Relaxed structures from a DFT study of the etch step (*NH)(*O)SiF2 + H2O(g) → (*NH)SiF2(OH) + *OH (H2O breaking the Si-O back bond; once the site has reacted with 1 HF) on amorphous Si2N2O with 1.7 NH2, 3.4 OH and 3.4 NH per nm²

They can include metastable forms, forms that only their symmetry keeps from distorting, and reference structures, such as a clean host or a free molecule. Many lattices were held, and may come from another functional. Learned potentials proposed many of the starting structures, and made any amorphous part.

A slab (2 F, 26 H, 38 N, 18 O and 35 Si atoms), relaxed in r2SCAN+rVV10 with the first 43 atoms held:
119
Lattice="10.922 0 0 0.0679 10.7905 0 0 0 25" pbc="T T F"
H 0.708 9.594 6
H 10.115 7.177 6.79
N 0.896 10.101 6.853
H 7.609 5.787 6.981
H 4.85 7.588 7.139
H 3.106 3.447 7.18
H 0.412 4.178 7.151
H 6.426 8.573 7.28
H 3.903 5.499 7.486
H 7.761 3.693 7.649
O 9.733 1.228 7.785
H 4.053 0.94 7.923
N 7.094 8.241 7.956
Si 10.594 10.637 7.956
N 2.712 3.195 8.079
Si 4.576 6.609 8.206
Si 7.427 6.565 8.23
Si 10.137 7.73 8.165
N 9.49 9.339 8.226
N 7.232 0.273 8.261
Si 1.631 9.395 8.302
H 3.095 9.39 8.338
N 7.762 3.069 8.437
Si 1.142 3.917 8.402
H 6.286 0.528 8.525
Si 8.35 1.501 8.583
N 0.922 7.84 8.628
Si 3.59 1.934 8.909
Si 7.85 9.495 8.861
N 6.018 6.035 9.082
N 8.939 6.819 9.06
N 0.775 10.541 9.269
N 3.588 7.161 9.469
O 0.424 2.97 9.571
N 1.164 5.246 9.554
Si 1.85 6.815 9.665
O 4.874 2.335 9.835
O 2.588 1.441 10.069
Si 8.107 3.356 10.133
N 8.503 1.684 10.305
N 9.365 4.446 10.44
Si 9.002 6.091 10.548
Si 0.161 4.258 10.594
Si 1.464 0.432 10.615
N 7.665 9.662 10.61
Si 6.164 5.46 10.719
N 6.687 3.829 10.951
Si 3.833 7.192 11.18
Si 7.786 0.537 11.261
Si 5.584 2.547 11.277
O 10.328 6.612 11.301
N 2.105 7.242 11.35
O 2.444 10.006 11.264
N 7.507 6.328 11.358
O 4.795 5.893 11.507
N 0.468 1.023 11.921
N 6.288 1.106 11.962
Si 1.795 8.759 12.075
N 0.131 9.085 12.108
O 4.399 8.365 12.154
O 4.59 3.292 12.27
N 0.373 4.011 12.345
Si 7.959 9.221 12.319
N 8.816 10.729 12.54
Si 10.405 7.619 12.588
Si 10.479 10.6 12.712
Si 0.829 2.428 12.895
Si 7.949 6.436 13.006
N 8.801 7.918 12.976
Si 5.904 0.2 13.44
N 2.435 2.339 13.392
H 4.215 5.508 13.402
N 6.617 9.358 13.395
Si 3.732 3.41 13.616
Si 10.647 5.039 13.732
N 8.89 5.171 13.705
N 0.329 6.695 13.737
N 2.317 8.631 13.72
Si 3.977 9.014 13.659
N 4.277 10.728 13.706
O 3.557 4.999 13.905
N 6.786 6.481 14.242
O 10.892 2.104 14.272
O 10.712 10.43 14.349
Si 3.247 1.184 14.424
O 6.579 0.988 14.717
Si 6.443 8.134 14.687
O 6.74 3.71 14.75
Si 1.419 7.575 14.765
N 4.375 2.447 14.886
Si 7.612 5.071 14.943
N 4.785 8.305 14.975
Si 0.345 0.849 15.243
N 0.286 4.483 15.248
H 2.865 5.86 15.341
Si 6.016 2.382 15.371
N 2.032 0.636 15.496
H 4.252 7.651 15.541
H 10.87 9.059 15.495
H 10.828 3.621 15.6
N 2.404 6.646 15.805
O 0.552 8.411 15.899
O 7.441 8.462 15.946
H 0.215 5.196 15.966
H 7.594 9.399 16.112
H 2.315 10.617 16.073
O 10.46 0.899 16.648
N 7.969 5.24 16.574
N 6.355 2.316 17.038
H 8.37 6.081 16.957
H 8.05 4.434 17.177
H 0.036 1.137 17.434
H 6.398 1.411 17.482
Si 2.153 6.509 17.474
H 0.119 7.225 17.506
H 5.893 2.977 17.647
O 0.593 6.486 17.918
F 2.804 5.163 17.984
F 2.902 7.683 18.232

A slab (2 F, 26 H, 38 N, 18 O and 35 Si atoms), relaxed in r2SCAN+rVV10 with the first 43 atoms held:
119
Lattice="10.922 0 0 0.0679 10.7905 0 0 0 25" pbc="T T F"
H 0.708 9.594 6
H 10.115 7.177 6.79
N 0.896 10.101 6.853
H 7.608 5.787 6.981
H 4.85 7.588 7.139
H 3.106 3.447 7.18
H 0.412 4.178 7.15
H 6.426 8.573 7.28
H 3.903 5.499 7.486
H 7.761 3.693 7.649
O 9.733 1.228 7.785
H 4.053 0.94 7.923
N 7.094 8.241 7.956
Si 10.594 10.637 7.956
N 2.712 3.195 8.079
Si 4.576 6.609 8.206
Si 7.427 6.565 8.23
Si 10.137 7.73 8.165
N 9.49 9.339 8.226
N 7.232 0.273 8.261
Si 1.631 9.395 8.302
H 3.095 9.39 8.338
N 7.762 3.068 8.436
Si 1.142 3.917 8.402
H 6.286 0.528 8.525
Si 8.35 1.5 8.583
N 0.922 7.84 8.628
Si 3.59 1.934 8.909
Si 7.85 9.495 8.861
N 6.018 6.035 9.082
N 8.939 6.819 9.06
N 0.775 10.541 9.269
N 3.588 7.161 9.469
O 0.424 2.97 9.571
N 1.164 5.246 9.554
Si 1.85 6.815 9.665
O 4.874 2.335 9.835
O 2.588 1.441 10.069
Si 8.107 3.356 10.133
N 8.503 1.684 10.304
N 9.365 4.446 10.44
Si 9.002 6.091 10.548
Si 0.161 4.258 10.594
Si 1.462 0.435 10.612
N 7.66 9.665 10.613
Si 6.159 5.461 10.719
N 6.69 3.828 10.952
Si 3.829 7.169 11.191
Si 7.775 0.542 11.261
Si 5.574 2.559 11.284
O 10.33 6.613 11.295
N 2.095 7.245 11.347
O 2.44 10.02 11.28
N 7.51 6.324 11.362
O 4.801 5.892 11.488
N 0.459 1.035 11.911
N 6.275 1.107 11.97
O 4.377 8.381 12.138
Si 1.791 8.761 12.072
N 0.125 9.097 12.102
O 4.594 3.31 12.284
N 0.394 4.013 12.349
Si 7.966 9.226 12.316
N 8.811 10.737 12.54
Si 10.404 7.628 12.572
Si 10.477 10.613 12.703
Si 0.852 2.422 12.884
Si 7.959 6.43 13.003
N 8.803 7.92 12.973
N 2.458 2.309 13.38
N 6.635 9.366 13.409
Si 5.91 0.203 13.454
Si 3.722 3.439 13.62
Si 10.661 5.046 13.71
N 8.905 5.163 13.704
N 0.322 6.698 13.716
N 2.293 8.637 13.726
Si 3.952 8.994 13.65
O 3.472 5.005 13.836
N 4.298 10.696 13.787
O 10.93 2.148 14.281
N 6.83 6.486 14.269
O 10.713 10.477 14.338
Si 3.252 1.185 14.448
H 3.106 5.414 14.649
O 6.59 1.001 14.727
Si 6.424 8.125 14.658
Si 1.365 7.599 14.769
N 4.385 2.463 14.891
O 6.792 3.726 14.878
N 4.737 8.146 14.906
Si 7.662 5.093 14.969
H 4.379 7.194 14.959
Si 0.353 0.88 15.254
N 0.272 4.58 15.295
Si 6.018 2.386 15.4
N 2.03 0.657 15.524
H 0.207 3.602 15.533
H 10.813 9.08 15.45
N 2.309 6.547 15.775
H 1.726 5.688 15.865
O 0.469 8.418 15.862
H 10.612 5.086 15.965
O 7.279 8.494 16.014
H 7.457 9.431 16.143
H 2.311 10.69 16.17
N 8.172 5.327 16.56
O 10.525 1.013 16.682
H 9.569 1.122 16.67
H 8.395 6.245 16.915
N 6.357 2.253 17.071
H 5.239 7.094 17.224
H 8.058 4.63 17.278
Si 3.011 7.017 17.261
F 2.954 8.592 17.431
H 6.102 1.386 17.525
O 4.529 6.501 17.493
H 6.05 3.021 17.656
F 2.17 6.361 18.427
